Relaxed surfaces of Sc2GeTe (R-3m)

Miller indices refer to the conventional cell with roughly a = 4.0 Å, c = 20.2 Å. A slab's termination, or an adsorbate's site, needn't be the most stable one. Unless it was free, the lattice is the bulk crystal's, which may come from another functional.

A (10-14) slab (3 Ge, 6 Sc and 3 Te atoms), relaxed in RPBE:
12
Lattice="4.057 0 0 0 8.2522 0 0 0 20.9405" pbc="T T F"
Te 2.029 2.119 7.395
Ge 2.029 6.235 7.544
Sc 0 4.409 7.627
Sc 0 8.113 7.784
Sc 2.029 6.388 10.399
Ge 0 0 10.47
Sc 2.029 1.864 10.542
Te 0 4.126 10.47
Sc 0 0.139 13.156
Sc 0 3.843 13.313
Ge 2.029 2.017 13.396
Te 2.029 6.133 13.545

A (10-14) slab with O added as an adsorbate (6 Ge, 1 O, 12 Sc and 6 Te atoms), relaxed in RPBE with the first 14 atoms held:
25
Lattice="8.1141 0 0 0 8.2522 0 0 0 20.9405" pbc="T T F"
Te 2.029 2.119 6.145
Te 6.086 2.119 6.145
Ge 2.029 6.235 6.294
Ge 6.086 6.235 6.294
Sc 0 4.409 6.377
Sc 4.057 4.409 6.377
Sc 0 8.113 6.534
Sc 4.057 8.113 6.534
Sc 2.029 6.388 9.149
Sc 6.086 6.388 9.149
Ge 0 0 9.22
Ge 4.057 0 9.22
Te 0 4.126 9.22
Te 4.057 4.126 9.22
Sc 2.029 1.886 9.175
Sc 6.086 1.875 9.293
Sc 4.293 0.057 11.896
Sc 7.879 0.057 11.896
Ge 2.03 1.604 12.072
Sc 0.262 3.754 12.144
Sc 3.797 3.754 12.144
Te 2.029 6.345 12.137
Ge 6.086 2.069 12.163
Te 6.086 5.939 12.334
O 2.029 3.329 13.055

A (10-14) slab with O added as an adsorbate (6 Ge, 1 O, 12 Sc and 6 Te atoms), relaxed in RPBE with the first 14 atoms held:
25
Lattice="8.1141 0 0 0 8.2522 0 0 0 20.9405" pbc="T T F"
Te 2.029 2.119 6.145
Te 6.086 2.119 6.145
Ge 2.029 6.235 6.294
Ge 6.086 6.235 6.294
Sc 0 4.409 6.377
Sc 4.057 4.409 6.377
Sc 0 8.113 6.534
Sc 4.057 8.113 6.534
Sc 2.029 6.388 9.149
Sc 6.086 6.388 9.149
Ge 0 0 9.22
Ge 4.057 0 9.22
Te 0 4.126 9.22
Te 4.057 4.126 9.22
Sc 2.025 1.86 9.235
Sc 6.089 1.86 9.235
Sc 4.057 8.13 11.906
Sc 0 0.263 11.956
Ge 2.379 1.997 12.069
Ge 5.735 1.997 12.069
Sc 0 3.67 12.102
Sc 4.057 4.103 12.066
Te 1.918 6.121 12.355
Te 6.196 6.121 12.355
O 0 1.947 12.989

A (10-14) slab (6 Ge, 12 Sc and 6 Te atoms), relaxed in RPBE with the first 14 atoms held:
24
Lattice="8.1141 0 0 0 8.2522 0 0 0 20.9405" pbc="T T F"
Te 2.029 2.119 6.145
Te 6.086 2.119 6.145
Ge 2.029 6.235 6.294
Ge 6.086 6.235 6.294
Sc 0 4.409 6.377
Sc 4.057 4.409 6.377
Sc 0 8.113 6.534
Sc 4.057 8.113 6.534
Sc 2.029 6.388 9.149
Sc 6.086 6.388 9.149
Ge 0 0 9.22
Ge 4.057 0 9.22
Te 0 4.126 9.22
Te 4.057 4.126 9.22
Sc 2.029 1.864 9.289
Sc 6.086 1.866 9.29
Sc 0.001 0.155 11.906
Sc 4.057 0.155 11.906
Ge 2.03 2.027 12.139
Ge 6.086 2.031 12.147
Sc 0.001 3.86 12.064
Sc 4.058 3.86 12.064
Te 2.029 6.141 12.302
Te 6.086 6.149 12.293
